Relaxed point defects in Ca11Te9Cl4 (R-3m)

Each is one defect in a periodic cell, named by the atoms that it adds and removes. Nearby atoms may have rearranged, and its site needn't be the most stable one. Unless it was free, the lattice is the bulk crystal's, which may come from another functional.

One Cl vacancy (Ca44Cl15Te36, charge +1), relaxed in r2SCAN+rVV10:
95
Lattice="-8.9854 0 0 -4.4927 -7.7816 0 -4.4927 -2.5939 41.4153" pbc="T T T"
Te -8.989 -7.782 0.049
Te -4.498 -7.782 0.038
Te -6.742 -3.891 0.047
Te -2.25 -3.889 0.049
Ca -8.989 -5.186 1.837
Ca -4.491 -5.191 1.832
Ca -6.745 -1.287 1.832
Ca -2.242 -1.29 1.832
Te -11.241 -6.484 3.737
Te -6.743 -6.483 3.737
Te -8.99 -2.593 3.735
Te -4.499 -2.594 3.737
Ca -13.479 -7.776 5.52
Ca -8.989 -7.795 5.502
Ca -11.251 -3.875 5.503
Ca -6.719 -3.872 5.506
Te -8.987 -5.185 7.314
Te -4.495 -5.224 7.474
Te -6.776 -1.271 7.47
Te -2.228 -1.277 7.453
Ca -11.142 -6.424 9.182
Ca -6.821 -6.428 9.18
Ca -8.985 -2.678 9.178
Ca -4.494 -2.587 9.272
Cl -8.982 -7.721 10.293
Cl -11.18 -3.908 10.292
Cl -6.797 -3.915 10.284
Cl -11.531 -6.65 12.046
Cl -6.44 -6.645 12.045
Cl -8.98 -2.244 12.044
Cl -4.502 -2.596 12.195
Ca -8.998 -7.789 13.238
Ca -11.246 -3.896 13.236
Ca -6.748 -3.895 13.234
Ca -13.483 -7.781 13.624
Te -8.989 -5.187 14.993
Te -4.494 -5.119 15.17
Te -6.684 -1.327 15.168
Te -2.301 -1.324 15.159
Ca -11.228 -6.48 17.023
Ca -6.753 -6.479 17.017
Ca -8.989 -2.604 17.014
Ca -4.496 -2.593 17.082
Te -13.478 -7.777 18.796
Te -8.986 -7.759 18.827
Te -11.214 -3.894 18.829
Te -6.753 -3.893 18.825
Ca -15.719 -9.071 20.708
Ca -11.246 -9.075 20.706
Ca -8.987 -5.187 20.729
Ca -4.499 -5.198 20.706
Te -11.238 -6.485 22.508
Te -6.736 -6.485 22.512
Te -8.988 -2.586 22.511
Te -4.494 -2.592 22.491
Ca -13.481 -7.781 24.384
Ca -8.989 -7.783 24.374
Ca -11.237 -3.89 24.375
Ca -6.74 -3.889 24.375
Te -15.729 -9.077 26.184
Te -11.232 -9.078 26.185
Te -13.481 -5.183 26.186
Te -8.987 -5.185 26.182
Ca -11.233 -6.482 28.076
Ca -6.741 -6.482 28.075
Ca -8.987 -2.591 28.075
Ca -4.494 -2.591 28.079
Cl -13.481 -7.781 29.123
Cl -8.988 -7.779 29.125
Cl -11.233 -3.89 29.125
Cl -6.743 -3.891 29.124
Cl -11.238 -6.487 31.179
Cl -6.744 -6.488 31.179
Cl -8.99 -2.596 31.179
Cl -4.498 -2.596 31.177
Ca -13.485 -7.786 32.233
Ca -8.992 -7.786 32.231
Ca -11.239 -3.894 32.231
Ca -6.745 -3.895 32.231
Te -15.73 -9.081 34.118
Te -11.235 -9.081 34.118
Te -13.482 -5.188 34.117
Te -8.99 -5.189 34.12
Ca -11.235 -6.484 35.93
Ca -6.737 -6.484 35.93
Ca -8.986 -2.59 35.931
Ca -4.494 -2.593 35.929
Te -13.481 -7.783 37.788
Te -8.989 -7.781 37.791
Te -11.234 -3.892 37.79
Te -6.743 -3.892 37.788
Ca -15.718 -9.072 39.585
Ca -11.238 -9.075 39.582
Ca -13.48 -5.19 39.582
Ca -8.983 -5.182 39.588

One Te vacancy (Ca44Cl16Te35, charge +2), loosely relaxed in r2SCAN+rVV10:
95
Lattice="-8.9854 0 0 -4.4927 -7.7816 0 -4.4927 -2.5939 41.4153" pbc="T T T"
Ca -8.981 -5.185 1.746
Ca -4.488 -5.186 1.746
Ca -6.735 -1.293 1.746
Ca -2.242 -1.294 1.746
Te -11.234 -6.486 3.632
Te -6.738 -6.486 3.634
Te -8.986 -2.594 3.633
Te -4.494 -2.596 3.641
Ca -13.471 -7.777 5.367
Ca -8.981 -7.774 5.368
Ca -11.224 -3.889 5.369
Ca -6.737 -3.888 5.372
Te -8.987 -5.19 7.282
Te -4.491 -5.197 7.314
Te -6.745 -1.293 7.313
Te -2.239 -1.295 7.302
Ca -11.217 -6.475 9.044
Ca -6.738 -6.476 9.035
Ca -8.978 -2.594 9.036
Ca -4.482 -2.585 9.035
Cl -8.977 -7.725 10.289
Cl -11.176 -3.914 10.29
Cl -6.793 -3.923 10.297
Cl -13.488 -7.79 10.477
Cl -4.491 -2.596 12.091
Cl -11.073 -6.397 12.579
Cl -6.911 -6.39 12.607
Cl -8.987 -2.794 12.607
Ca -8.989 -7.963 13.169
Ca -11.387 -3.809 13.165
Ca -6.584 -3.804 13.165
Ca -13.483 -7.79 13.325
Te -4.49 -5.165 15.209
Te -6.718 -1.309 15.211
Te -2.26 -1.31 15.21
Ca -4.492 -2.595 17.081
Ca -11.381 -6.572 17.193
Ca -6.596 -6.565 17.184
Ca -8.983 -2.438 17.184
Te -8.978 -7.726 18.78
Te -11.185 -3.91 18.783
Te -6.76 -3.903 18.804
Te -13.475 -7.782 19.01
Ca -8.987 -5.189 20.789
Ca -4.497 -5.155 20.835
Ca -6.711 -1.325 20.836
Ca -2.285 -1.326 20.828
Te -11.219 -6.48 22.518
Te -6.742 -6.484 22.518
Te -8.985 -2.597 22.516
Te -4.486 -2.592 22.548
Ca -13.481 -7.789 24.444
Ca -8.992 -7.773 24.465
Ca -11.221 -3.905 24.464
Ca -6.758 -3.903 24.461
Te -15.721 -9.077 26.186
Te -11.23 -9.079 26.187
Te -13.477 -5.188 26.184
Te -8.98 -5.187 26.205
Ca -11.233 -6.487 28.139
Ca -6.735 -6.487 28.141
Ca -8.984 -2.592 28.142
Ca -4.492 -2.594 28.129
Cl -13.476 -7.782 29.093
Cl -8.985 -7.785 29.088
Cl -11.234 -3.891 29.088
Cl -6.735 -3.891 29.09
Cl -11.235 -6.489 31.139
Cl -6.744 -6.49 31.139
Cl -8.99 -2.6 31.138
Cl -4.496 -2.598 31.142
Ca -13.485 -7.789 32.254
Ca -8.992 -7.79 32.253
Ca -11.239 -3.898 32.253
Ca -6.745 -3.898 32.252
Te -15.726 -9.081 34.089
Te -11.234 -9.081 34.088
Te -13.48 -5.19 34.087
Te -8.987 -5.191 34.088
Ca -11.233 -6.487 35.919
Ca -6.74 -6.486 35.92
Ca -8.986 -2.596 35.92
Ca -4.494 -2.596 35.919
Te -13.48 -7.783 37.749
Te -8.988 -7.783 37.749
Te -11.234 -3.893 37.748
Te -6.741 -3.893 37.748
Ca -15.723 -9.078 39.546
Ca -11.232 -9.079 39.545
Ca -13.478 -5.188 39.545
Ca -8.984 -5.186 39.546
Te -11.232 -6.486 41.404
Te -6.74 -6.486 41.404
Te -8.986 -2.596 41.405
Te -4.493 -2.596 41.401

One Ca vacancy (Ca43Cl16Te36, charge -2), loosely relaxed in r2SCAN+rVV10:
95
Lattice="-8.9854 0 0 -4.4927 -7.7816 0 -4.4927 -2.5939 41.4153" pbc="T T T"
Ca -8.991 -5.193 1.86
Ca -4.496 -5.185 1.877
Ca -6.737 -1.302 1.877
Ca -2.255 -1.301 1.873
Te -11.225 -6.48 3.613
Te -6.745 -6.48 3.61
Te -8.986 -2.6 3.608
Te -4.486 -2.589 3.626
Ca -13.485 -7.787 5.512
Ca -8.988 -7.769 5.561
Ca -11.222 -3.901 5.56
Ca -6.756 -3.902 5.557
Te -4.486 -5.214 7.232
Te -6.76 -1.277 7.23
Te -2.215 -1.277 7.239
Te -8.98 -5.179 7.32
Ca -4.49 -2.593 9.07
Ca -11.236 -6.488 9.361
Ca -6.728 -6.489 9.364
Ca -8.983 -2.579 9.366
Cl -8.983 -7.887 10.077
Cl -11.32 -3.837 10.08
Cl -6.644 -3.836 10.081
Cl -13.474 -7.777 10.219
Cl -11.028 -6.37 12.182
Cl -6.943 -6.367 12.181
Cl -8.982 -2.831 12.182
Cl -4.488 -2.592 12.267
Ca -8.986 -7.784 13.392
Ca -11.234 -3.893 13.391
Ca -6.726 -3.887 13.395
Te -4.492 -5.188 15.243
Te -6.736 -1.3 15.244
Te -2.246 -1.298 15.249
Te -8.98 -5.186 15.31
Ca -6.678 -6.502 16.947
Ca -8.972 -2.529 16.945
Ca -11.262 -6.501 16.958
Ca -4.483 -2.591 16.968
Te -13.481 -7.786 18.943
Te -8.983 -7.773 18.935
Te -11.22 -3.899 18.937
Te -6.748 -3.899 18.934
Ca -4.485 -5.173 20.641
Ca -6.722 -1.297 20.64
Ca -2.248 -1.299 20.645
Ca -8.975 -5.182 20.652
Te -11.239 -6.492 22.585
Te -6.741 -6.492 22.582
Te -8.989 -2.596 22.583
Te -4.5 -2.6 22.586
Ca -13.476 -7.779 24.329
Ca -8.981 -7.776 24.328
Ca -11.225 -3.89 24.328
Ca -6.739 -3.892 24.328
Te -15.729 -9.082 26.233
Te -11.237 -9.082 26.233
Te -13.484 -5.192 26.234
Te -8.991 -5.192 26.235
Ca -11.231 -6.483 28.044
Ca -6.738 -6.484 28.044
Ca -8.985 -2.592 28.044
Ca -4.491 -2.592 28.045
Cl -13.481 -7.784 29.176
Cl -8.989 -7.783 29.177
Cl -11.235 -3.894 29.177
Cl -6.743 -3.894 29.176
Cl -11.236 -6.489 31.208
Cl -6.742 -6.489 31.207
Cl -8.99 -2.597 31.207
Cl -4.497 -2.598 31.208
Ca -13.484 -7.787 32.221
Ca -8.991 -7.787 32.221
Ca -11.237 -3.896 32.221
Ca -6.745 -3.897 32.22
Te -15.725 -9.08 34.104
Te -11.232 -9.08 34.103
Te -13.479 -5.189 34.102
Te -8.985 -5.189 34.104
Ca -11.232 -6.486 35.937
Ca -6.737 -6.485 35.938
Ca -8.985 -2.593 35.938
Ca -4.492 -2.595 35.937
Te -13.475 -7.779 37.742
Te -8.983 -7.781 37.74
Te -11.23 -3.888 37.739
Te -6.735 -3.889 37.739
Ca -15.726 -9.08 39.613
Ca -11.231 -9.081 39.613
Ca -13.479 -5.186 39.613
Ca -8.985 -5.187 39.607
Te -8.982 -10.373 41.391
Te -11.226 -6.48 41.384
Te -6.739 -6.479 41.383
Te -8.982 -2.594 41.382

One interstitial Cl atom (Ca44Cl17Te36, charge -1), relaxed in r2SCAN+rVV10:
97
Lattice="-8.9854 0 0 -4.4927 -7.7816 0 -4.4927 -2.5939 41.4153" pbc="T T T"
Ca -8.994 -5.193 1.825
Ca -4.499 -5.184 1.846
Ca -6.739 -1.302 1.845
Ca -2.26 -1.303 1.841
Te -11.226 -6.478 3.607
Te -6.755 -6.48 3.605
Te -8.992 -2.607 3.606
Te -4.493 -2.593 3.617
Ca -13.487 -7.786 5.448
Ca -8.994 -7.779 5.504
Ca -11.235 -3.897 5.506
Ca -6.751 -3.897 5.503
Te -4.491 -5.25 7.212
Te -6.792 -1.259 7.215
Te -2.195 -1.261 7.229
Te -8.983 -5.184 7.325
Ca -4.499 -2.595 8.761
Ca -11.116 -6.416 9.395
Ca -6.835 -6.43 9.377
Ca -8.985 -2.704 9.381
Cl -13.471 -7.776 9.928
Cl -8.983 -8.116 10.22
Cl -11.523 -3.719 10.219
Cl -6.456 -3.729 10.218
Cl -8.993 -5.187 11.246
Cl -11.513 -6.647 12.316
Cl -6.457 -6.643 12.308
Cl -8.979 -2.266 12.309
Cl -4.497 -2.598 12.603
Ca -8.983 -7.674 13.146
Ca -6.842 -3.951 13.145
Ca -11.133 -3.944 13.142
Ca -13.48 -7.78 13.757
Te -8.989 -5.19 15.196
Te -4.497 -5.131 15.313
Te -6.694 -1.33 15.304
Te -2.298 -1.33 15.298
Ca -11.222 -6.479 17.021
Ca -6.74 -6.48 17.02
Ca -8.982 -2.595 17.021
Ca -4.489 -2.589 17.077
Te -13.477 -7.781 18.913
Te -8.985 -7.767 18.926
Te -11.218 -3.899 18.928
Te -6.748 -3.897 18.925
Ca -15.713 -9.07 20.686
Ca -11.234 -9.072 20.684
Ca -13.475 -5.192 20.685
Ca -8.977 -5.184 20.705
Te -4.493 -2.594 22.547
Te -11.233 -6.487 22.565
Te -6.733 -6.487 22.567
Te -8.984 -2.589 22.568
Ca -13.474 -7.777 24.361
Ca -8.98 -7.783 24.35
Ca -11.232 -3.886 24.351
Ca -6.73 -3.887 24.352
Te -15.724 -9.079 26.212
Te -11.227 -9.079 26.213
Te -13.475 -5.183 26.214
Te -8.985 -5.188 26.209
Ca -11.23 -6.482 28.059
Ca -6.736 -6.482 28.058
Ca -8.984 -2.591 28.059
Ca -4.49 -2.591 28.062
Cl -13.479 -7.782 29.136
Cl -8.987 -7.781 29.136
Cl -11.232 -3.892 29.137
Cl -6.742 -3.892 29.136
Cl -11.236 -6.488 31.178
Cl -6.744 -6.488 31.177
Cl -8.989 -2.597 31.177
Cl -4.497 -2.597 31.176
Ca -13.485 -7.787 32.228
Ca -8.992 -7.787 32.228
Ca -11.238 -3.896 32.228
Ca -6.746 -3.896 32.227
Te -15.728 -9.081 34.093
Te -11.234 -9.081 34.092
Te -13.481 -5.188 34.093
Te -8.988 -5.189 34.09
Ca -11.234 -6.486 35.934
Ca -6.742 -6.486 35.935
Ca -8.987 -2.595 35.935
Ca -4.495 -2.595 35.934
Te -13.479 -7.781 37.739
Te -8.988 -7.783 37.735
Te -11.233 -3.889 37.735
Te -6.737 -3.888 37.735
Ca -15.73 -9.08 39.596
Ca -11.232 -9.08 39.597
Ca -13.481 -5.185 39.597
Ca -8.987 -5.189 39.589
Te -8.986 -10.372 41.393
Te -11.229 -6.481 41.381
Te -6.745 -6.482 41.38
Te -8.988 -2.597 41.377

One interstitial Te atom (Ca44Cl16Te37, charge -2), relaxed in r2SCAN+rVV10:
97
Lattice="-8.9854 0 0 -4.4927 -7.7816 0 -4.4927 -2.5939 41.4153" pbc="T T T"
Ca -8.997 -5.197 1.702
Ca -4.5 -5.183 1.739
Ca -6.737 -1.307 1.736
Ca -2.268 -1.31 1.73
Te -11.217 -6.476 3.433
Te -6.763 -6.482 3.423
Te -8.993 -2.614 3.421
Te -4.492 -2.59 3.466
Ca -13.492 -7.791 5.296
Ca -8.996 -7.762 5.398
Ca -11.216 -3.91 5.396
Ca -6.777 -3.913 5.392
Te -4.493 -5.266 7.014
Te -6.81 -1.251 7.023
Te -2.178 -1.254 7.053
Te -8.988 -5.186 7.182
Ca -4.501 -2.597 8.496
Ca -11.11 -6.413 9.385
Ca -6.857 -6.424 9.356
Ca -8.991 -2.721 9.351
Cl -13.474 -7.775 9.819
Cl -9.003 -8.269 10.077
Cl -11.663 -3.664 10.07
Cl -6.327 -3.657 10.068
Te -8.981 -5.184 11.264
Cl -8.959 -2.103 12.444
Cl -11.645 -6.71 12.462
Cl -6.304 -6.7 12.455
Cl -4.496 -2.597 12.706
Ca -6.859 -3.957 13.145
Ca -8.975 -7.654 13.172
Ca -11.111 -3.942 13.169
Ca -13.47 -7.777 14.034
Te -8.98 -5.187 15.354
Te -4.493 -5.105 15.518
Te -6.664 -1.337 15.511
Te -2.315 -1.339 15.483
Ca -11.193 -6.46 17.138
Ca -6.752 -6.468 17.133
Ca -8.976 -2.608 17.131
Ca -4.475 -2.58 17.236
Te -13.482 -7.785 19.067
Te -8.979 -7.757 19.105
Te -11.207 -3.897 19.105
Te -6.754 -3.901 19.097
Ca -15.703 -9.066 20.798
Ca -11.234 -9.068 20.792
Ca -13.47 -5.192 20.791
Ca -8.972 -5.177 20.829
Te -11.237 -6.49 22.702
Te -6.734 -6.489 22.709
Te -8.985 -2.59 22.711
Te -4.494 -2.597 22.689
Ca -8.981 -7.78 24.444
Ca -11.229 -3.888 24.443
Ca -6.732 -3.887 24.446
Ca -13.472 -7.778 24.454
Te -15.724 -9.08 26.314
Te -11.227 -9.078 26.315
Te -13.474 -5.184 26.317
Te -8.985 -5.187 26.313
Ca -11.227 -6.481 28.122
Ca -6.738 -6.481 28.119
Ca -8.983 -2.593 28.119
Ca -4.489 -2.591 28.128
Cl -13.481 -7.783 29.193
Cl -8.986 -7.78 29.197
Cl -11.231 -3.892 29.197
Cl -6.743 -3.893 29.196
Cl -11.238 -6.488 31.172
Cl -6.744 -6.488 31.172
Cl -8.991 -2.597 31.173
Cl -4.499 -2.598 31.173
Ca -13.487 -7.788 32.198
Ca -8.993 -7.787 32.201
Ca -11.24 -3.897 32.201
Ca -6.749 -3.898 32.199
Te -15.729 -9.081 34.045
Te -11.243 -9.083 34.043
Te -13.487 -5.194 34.04
Te -8.992 -5.19 34.049
Ca -11.242 -6.489 35.871
Ca -6.743 -6.488 35.874
Ca -8.992 -2.595 35.875
Ca -4.5 -2.598 35.869
Te -13.48 -7.781 37.639
Te -8.988 -7.782 37.637
Te -11.235 -3.891 37.638
Te -6.741 -3.89 37.638
Ca -15.732 -9.083 39.506
Ca -11.235 -9.082 39.506
Ca -13.483 -5.189 39.506
Ca -8.991 -5.19 39.499
Te -11.232 -6.483 41.241
Te -6.743 -6.482 41.239
Te -8.986 -2.597 41.237
Te -4.496 -2.595 41.254

One interstitial Ca atom (Ca45Cl16Te36, charge +2), relaxed in r2SCAN+rVV10:
97
Lattice="-8.9854 0 0 -4.4927 -7.7816 0 -4.4927 -2.5939 41.4153" pbc="T T T"
Ca -8.976 -5.18 1.558
Ca -4.482 -5.173 1.561
Ca -6.723 -1.29 1.561
Ca -2.241 -1.29 1.56
Te -11.231 -6.485 3.469
Te -6.727 -6.487 3.47
Te -8.981 -2.581 3.469
Te -4.484 -2.588 3.466
Ca -13.46 -7.767 5.166
Ca -8.972 -7.758 5.162
Ca -11.207 -3.886 5.161
Ca -6.735 -3.884 5.159
Te -8.983 -5.187 7.137
Te -4.492 -5.108 7.101
Te -6.672 -1.336 7.103
Te -2.293 -1.324 7.11
Ca -11.332 -6.539 8.726
Ca -6.613 -6.538 8.732
Ca -8.971 -2.454 8.732
Ca -4.477 -2.581 9.021
Cl -8.987 -7.636 10.091
Cl -11.108 -3.965 10.091
Cl -6.86 -3.96 10.092
Cl -13.475 -7.78 10.202
Ca -8.984 -5.186 11.271
Cl -4.498 -2.598 12.348
Cl -11.109 -6.413 12.456
Cl -6.866 -6.41 12.458
Cl -8.986 -2.742 12.459
Ca -13.489 -7.79 13.519
Ca -8.998 -7.918 13.808
Ca -11.355 -3.838 13.811
Ca -6.639 -3.836 13.816
Te -4.494 -5.27 15.439
Te -8.985 -5.187 15.412
Te -6.808 -1.255 15.435
Te -2.193 -1.264 15.432
Ca -11.229 -6.485 17.386
Ca -6.758 -6.491 17.38
Ca -8.998 -2.61 17.378
Ca -4.506 -2.603 17.37
Te -13.478 -7.781 19.065
Te -8.984 -7.79 19.067
Te -11.239 -3.881 19.066
Te -6.736 -3.888 19.06
Ca -15.718 -9.075 20.973
Ca -11.242 -9.077 20.97
Ca -13.481 -5.2 20.97
Ca -8.987 -5.189 20.976
Te -11.227 -6.48 22.698
Te -6.734 -6.478 22.701
Te -8.978 -2.59 22.701
Te -4.49 -2.591 22.687
Ca -13.477 -7.781 24.578
Ca -8.984 -7.783 24.575
Ca -11.232 -3.889 24.575
Ca -6.737 -3.89 24.575
Te -15.719 -9.074 26.317
Te -11.224 -9.075 26.316
Te -13.473 -5.182 26.317
Te -8.978 -5.183 26.315
Ca -11.227 -6.48 28.195
Ca -6.736 -6.479 28.196
Ca -8.981 -2.591 28.196
Ca -4.488 -2.59 28.196
Cl -13.478 -7.78 29.178
Cl -8.986 -7.78 29.178
Cl -11.231 -3.889 29.178
Cl -6.738 -3.889 29.178
Cl -11.241 -6.49 31.158
Cl -6.747 -6.49 31.159
Cl -8.994 -2.599 31.158
Cl -4.501 -2.599 31.158
Ca -13.492 -7.791 32.183
Ca -9 -7.791 32.183
Ca -11.246 -3.9 32.183
Ca -6.752 -3.899 32.183
Te -15.739 -9.088 34.029
Te -11.248 -9.088 34.029
Te -13.494 -5.198 34.029
Te -9 -5.196 34.035
Ca -11.246 -6.493 35.798
Ca -6.746 -6.492 35.799
Ca -8.996 -2.596 35.799
Ca -4.504 -2.599 35.796
Te -13.487 -7.787 37.634
Te -8.994 -7.787 37.628
Te -11.242 -3.896 37.628
Te -6.748 -3.896 37.628
Ca -15.728 -9.078 39.375
Ca -11.232 -9.079 39.374
Ca -13.481 -5.186 39.374
Ca -8.987 -5.188 39.371
Te -11.234 -6.486 41.253
Te -6.737 -6.484 41.252
Te -8.984 -2.592 41.251
Te -4.494 -2.594 41.257

Te in place of one Cl atom (Ca44Cl15Te37, charge -1), loosely relaxed in r2SCAN+rVV10:
96
Lattice="-8.9854 0 0 -4.4927 -7.7816 0 -4.4927 -2.5939 41.4153" pbc="T T T"
Te -13.48 -7.784 0.146
Te -8.986 -7.785 0.137
Te -11.234 -3.89 0.138
Te -6.739 -3.891 0.14
Ca -8.986 -5.189 1.912
Ca -4.492 -5.187 1.915
Ca -6.737 -1.297 1.915
Ca -2.249 -1.298 1.915
Te -8.984 -2.596 3.749
Te -11.229 -6.485 3.751
Te -6.739 -6.485 3.751
Te -4.493 -2.596 3.752
Ca -13.475 -7.781 5.538
Ca -8.982 -7.781 5.539
Ca -11.229 -3.89 5.538
Ca -6.736 -3.891 5.538
Te -8.981 -5.186 7.352
Te -4.488 -5.187 7.352
Te -6.734 -1.296 7.353
Te -2.242 -1.297 7.353
Ca -11.222 -6.48 9.203
Ca -6.729 -6.48 9.204
Ca -8.975 -2.588 9.204
Ca -4.483 -2.589 9.203
Cl -13.47 -7.778 10.229
Cl -8.977 -7.778 10.228
Cl -11.223 -3.888 10.229
Cl -6.731 -3.888 10.229
Cl -11.226 -6.484 12.21
Cl -6.732 -6.484 12.212
Cl -8.979 -2.592 12.212
Cl -4.486 -2.592 12.21
Ca -13.474 -7.783 13.274
Ca -8.983 -7.784 13.269
Ca -11.23 -3.893 13.269
Ca -6.735 -3.892 13.27
Te -8.981 -5.187 15.094
Te -4.489 -5.184 15.098
Te -6.733 -1.299 15.099
Te -2.244 -1.297 15.098
Ca -11.228 -6.485 16.937
Ca -6.737 -6.484 16.937
Ca -8.983 -2.596 16.937
Ca -4.49 -2.594 16.943
Te -13.472 -7.779 18.705
Te -8.977 -7.774 18.719
Te -11.221 -3.889 18.719
Te -6.736 -3.89 18.719
Ca -8.988 -5.191 20.582
Ca -4.497 -5.202 20.562
Ca -6.751 -1.296 20.561
Ca -2.239 -1.294 20.565
Te -11.24 -6.49 22.327
Te -6.731 -6.488 22.333
Te -8.984 -2.586 22.333
Te -4.494 -2.594 22.29
Ca -13.483 -7.786 24.237
Ca -8.996 -7.805 24.176
Ca -11.257 -3.892 24.176
Ca -6.724 -3.885 24.178
Te -15.758 -9.099 25.944
Te -8.983 -5.187 25.907
Te -11.2 -9.098 25.953
Te -13.479 -5.153 25.953
Ca -6.795 -6.462 27.84
Ca -8.992 -2.654 27.837
Ca -11.174 -6.453 27.852
Ca -4.496 -2.597 27.947
Cl -8.983 -7.772 28.978
Cl -11.222 -3.895 28.984
Cl -6.749 -3.898 29.003
Te -13.479 -7.781 29.194
Cl -4.485 -2.588 31.312
Cl -11.075 -6.4 31.443
Cl -6.892 -6.412 31.458
Cl -8.993 -2.768 31.46
Ca -13.482 -7.787 32.273
Ca -6.727 -3.889 32.436
Ca -8.989 -7.794 32.475
Ca -11.243 -3.893 32.464
Te -15.715 -9.079 34.324
Te -11.246 -9.082 34.316
Te -13.48 -5.205 34.312
Te -8.982 -5.188 34.41
Ca -11.234 -6.488 36.088
Ca -6.727 -6.487 36.092
Ca -8.981 -2.586 36.094
Ca -4.488 -2.595 36.066
Te -8.988 -7.797 37.944
Te -11.244 -3.891 37.945
Te -6.73 -3.889 37.945
Te -13.478 -7.785 37.953
Ca -15.727 -9.081 39.708
Ca -11.225 -9.08 39.71
Ca -13.476 -5.183 39.71
Ca -8.984 -5.188 39.695
